Relaxed structures: P-3m1 La2O3(01-11) on I4/mmm La2O2Te(101)

1 cell of La2O3(01-11) on 1 of La2O2Te(101), with [2-1-10] along [010]; the film is strained by +4.8% and −1.6% in the plane and −2.8% along its normal. The learned potential PET-MAD placed the film on the substrate, for up to three pairs of terminations. DFT then relaxed up to 6 Å on each side of the interface, with the rest of the substrate held and the rest of the film rigid, and the same atoms of each slab alone.

The interface (24 La, 31 O and 5 Te atoms), relaxed in r2SCAN+rVV10:
60
Lattice="4.113 0 0 -2.0565 6.8511 0 0 0 51.84" pbc="T T F"
La 0 0.404 6.694
O 2.056 1.404 6.83
Te 0.001 4.809 7.753
O 0 1.133 8.794
La 2.057 2.303 9.045
La 2.056 6.239 10.428
O 2.056 0.578 10.729
Te 0 3.704 11.702
O 2.057 6.821 12.683
La 2.057 1.11 13.042
La 2.057 5.063 14.286
O 0 6.203 14.645
Te 0 2.469 15.625
O 2.057 5.586 16.606
La 0 6.726 16.965
La 2.056 3.829 18.209
O 0 4.969 18.568
Te 0 1.235 19.549
O 2.058 4.353 20.529
La 0.001 5.534 20.839
La 2.059 2.668 22.248
O 0.003 3.787 22.47
Te 0.004 0.15 23.461
O 2.06 3.556 24.594
La 0.004 4.708 24.62
O 0.003 1.61 26.642
La 2.058 2.597 26.861
O 0.012 4.712 27.02
La 2.06 6.428 27.577
O 2.061 0.511 28.222
O 2.063 3.386 29.136
La 0.006 4.43 29.755
O 2.061 6.265 30.091
La 2.063 1.289 30.399
O 0.006 2.365 30.962
O 0.006 5.037 32.066
La 2.063 6.093 32.646
O 2.062 1.094 32.955
La 0.007 2.947 33.264
O 2.063 4.003 33.844
O 2.063 6.669 34.95
La 2.063 0.874 35.53
O 0.005 2.726 35.839
La 2.063 4.579 36.148
O 0.006 5.634 36.728
O 2.063 1.45 37.834
La 0.007 2.506 38.414
O 2.062 4.358 38.723
La 0.007 6.211 39.033
O 0.006 0.415 39.612
O 0.008 3.107 40.698
La 2.064 4.165 41.268
O 0 5.996 41.664
La 0.006 1.02 41.938
O 2.064 2.116 42.499
O 2.058 4.696 43.553
La 0 5.759 44.128
O 0.021 0.686 44.315
La 2.051 2.675 44.755
O 0 3.752 45.255

The slab of I4/mmm La2O2Te(101) alone (10 La, 10 O and 5 Te atoms), relaxed in r2SCAN+rVV10:
25
Lattice="4.113 0 0 -2.0565 6.8511 0 0 0 32" pbc="T T F"
La 0 0.404 7.065
O 2.056 1.404 7.201
Te 0.001 4.809 8.124
O 0 1.133 9.165
La 2.057 2.303 9.416
La 2.056 6.239 10.799
O 2.056 0.578 11.101
Te 0 3.704 12.073
O 2.057 6.821 13.054
La 2.057 1.11 13.413
La 2.057 5.063 14.657
O 0 6.203 15.015
Te 0 2.469 15.996
O 2.057 5.586 16.977
La 0 6.726 17.336
La 2.056 3.829 18.58
O 0 4.969 18.939
Te 0 1.235 19.92
O 2.057 4.348 20.903
La 0 5.539 21.215
La 2.058 2.624 22.61
O 0 3.792 22.854
Te 0 0.097 23.846
O 2.058 3.54 24.835
La 0 4.538 24.95

The strained slab of P-3m1 La2O3(01-11) alone (14 La and 21 O atoms), relaxed in r2SCAN+rVV10:
35
Lattice="4.113 0 0 -2.0565 6.8511 0 0 0 32" pbc="T T F"
O 0.091 1.632 6.548
La 2.191 2.688 7.079
O -0.229 4.661 7.492
La 2.15 6.465 7.683
O 2.132 0.652 8.275
O 2.041 3.269 9.335
La -0.006 4.364 9.907
O 2.124 6.236 10.169
La 2.062 1.22 10.562
O 0.003 2.274 11.151
O 0.018 4.985 12.236
La 2.075 6.042 12.816
O 2.073 1.042 13.125
La 0.018 2.896 13.434
O 2.074 3.951 14.014
O 2.074 6.617 15.12
La 2.075 0.823 15.7
O 0.017 2.675 16.009
La 2.075 4.528 16.319
O 0.018 5.583 16.898
O 2.074 1.398 18.004
La 0.018 2.455 18.584
O 2.073 4.306 18.893
La 0.018 6.16 19.203
O 0.018 0.364 19.782
O 0.02 3.056 20.868
La 2.076 4.114 21.438
O 0.011 5.944 21.834
La 0.018 0.968 22.108
O 2.076 2.065 22.669
O 2.07 4.645 23.723
La 0.012 5.708 24.298
O 0.032 0.635 24.485
La 2.063 2.624 24.925
O 0.012 3.701 25.425
